Relaxed structures from a DFT study of the etch step (*Ge)2(*GeBr)GeBr → (*Ge)2GeBr2 + *Ge (Br moving from its neighbour; once the site has reacted with 1 Br2) on bare Ge(100), with buckled dimers (p(2×2))

They can include metastable forms and reference structures, such as a clean host or a free molecule. Learned potentials proposed many of the starting structures, and made any amorphous part.

A slab (Br2Ge56H16), relaxed in r2SCAN+rVV10 with the first 32 atoms held:
74
Lattice="11.3135 0 0 0 11.3135 0 0 0 25" pbc="T T F"
H 3.683 0.842 6.007
H 9.322 0.855 6
H 4.815 1.974 6.007
H 10.459 1.992 6
H 0.855 3.665 6
H 6.498 3.683 6.007
H 1.992 4.802 6
H 7.63 4.815 6.007
H 3.665 6.511 6
H 9.34 6.498 6.007
H 4.802 7.649 6
H 10.472 7.63 6.007
H 0.842 9.34 6.007
H 6.511 9.322 6
H 1.974 10.472 6.007
H 7.649 10.459 6
Ge 2.828 0 6.938
Ge 8.485 0 6.938
Ge 0 2.828 6.938
Ge 5.657 2.828 6.938
Ge 2.828 5.657 6.938
Ge 8.485 5.657 6.938
Ge 0 8.485 6.938
Ge 5.657 8.485 6.938
Ge 1.414 1.414 8.352
Ge 7.071 1.414 8.352
Ge 4.243 4.243 8.352
Ge 9.899 4.243 8.352
Ge 1.414 7.071 8.352
Ge 7.071 7.071 8.352
Ge 4.243 9.899 8.352
Ge 9.899 9.899 8.352
Ge 11.299 0.004 9.757
Ge 8.525 2.794 9.759
Ge 2.79 2.867 9.762
Ge 0.019 5.638 9.758
Ge 5.652 5.672 9.756
Ge 2.863 8.445 9.759
Ge 8.44 8.531 9.757
Ge 5.659 11.311 9.769
Ge 4.216 1.44 11.105
Ge 7.077 4.218 11.087
Ge 9.883 7.087 11.062
Ge 1.439 9.892 11.088
Ge 9.916 1.393 11.246
Ge 4.264 7.054 11.246
Ge 1.402 4.255 11.266
Ge 7.052 9.918 11.263
Ge 5.686 2.813 12.489
Ge 8.497 5.664 12.453
Ge 11.305 8.471 12.456
Ge 2.843 11.284 12.488
Ge 8.451 0.045 12.71
Ge 0.022 2.786 12.709
Ge 2.871 5.634 12.71
Ge 5.612 8.52 12.71
Ge 9.73 4.14 14.02
Ge 7.084 7.013 14.003
Ge 1.521 7.242 14.023
Ge 9.956 9.886 14.005
Ge 1.613 1.463 14.08
Ge 7.036 1.542 14.077
Ge 4.194 4.043 14.081
Ge 4.116 9.936 14.076
Ge 10.81 6.163 14.796
Ge 6.341 4.855 14.868
Ge 0.801 10.628 14.868
Ge 5.078 0.581 15.226
Ge 9.057 7.912 15.15
Ge 3.28 2.377 15.744
Ge 8.07 3.204 15.679
Ge 2.455 8.903 15.679
Br 5.85 11.119 17.317
Br 8.805 8.161 17.454

A slab (Br2Ge56H16), relaxed in r2SCAN+rVV10 with the first 32 atoms held:
74
Lattice="11.3135 0 0 0 11.3135 0 0 0 25" pbc="T T F"
H 3.683 0.842 6.007
H 9.322 0.855 6
H 4.815 1.974 6.007
H 10.459 1.992 6
H 0.855 3.665 6
H 6.498 3.683 6.007
H 1.992 4.802 6
H 7.63 4.815 6.007
H 3.665 6.511 6
H 9.34 6.498 6.007
H 4.802 7.648 6
H 10.472 7.63 6.007
H 0.842 9.34 6.007
H 6.511 9.322 6
H 1.974 10.472 6.007
H 7.648 10.459 6
Ge 2.828 0 6.938
Ge 8.485 0 6.938
Ge 0 2.828 6.938
Ge 5.657 2.828 6.938
Ge 2.828 5.657 6.938
Ge 8.485 5.657 6.938
Ge 0 8.485 6.938
Ge 5.657 8.485 6.938
Ge 1.414 1.414 8.352
Ge 7.071 1.414 8.352
Ge 4.243 4.243 8.352
Ge 9.899 4.243 8.352
Ge 1.414 7.071 8.352
Ge 7.071 7.071 8.352
Ge 4.243 9.899 8.352
Ge 9.899 9.899 8.352
Ge 8.507 2.819 9.754
Ge 2.795 2.865 9.759
Ge 0.032 5.625 9.761
Ge 5.647 5.674 9.764
Ge 2.852 8.456 9.76
Ge 8.455 8.508 9.758
Ge 5.664 11.298 9.762
Ge 11.311 11.311 9.761
Ge 4.223 1.425 11.089
Ge 7.091 4.25 11.116
Ge 9.894 7.063 11.072
Ge 1.399 9.851 11.12
Ge 9.921 1.427 11.207
Ge 4.231 7.052 11.242
Ge 7.049 9.89 11.25
Ge 1.434 4.263 11.278
Ge 5.604 2.882 12.467
Ge 8.505 5.688 12.511
Ge -0.001 8.398 12.497
Ge 2.81 11.305 12.481
Ge 8.486 0.035 12.635
Ge 11.306 2.821 12.692
Ge 5.619 8.486 12.703
Ge 2.853 5.673 12.759
Ge 10.013 9.923 13.949
Ge 7.031 1.483 14.019
Ge 6.968 6.874 14.019
Ge 1.59 1.504 14.067
Ge 4.331 4.182 14.097
Ge 9.974 4.39 14.064
Ge 1.366 7.146 14.096
Ge 4.08 9.874 14.071
Ge 4.872 0.736 14.867
Ge 7.783 3.645 14.857
Ge 0.836 10.657 14.898
Ge 8.503 8.427 15.16
Ge 0.289 5.481 15.632
Ge 3.258 2.511 15.665
Ge 6.021 5.237 15.661
Ge 2.404 8.861 15.655
Br 7.278 9.737 16.69
Br 9.881 7.125 16.758
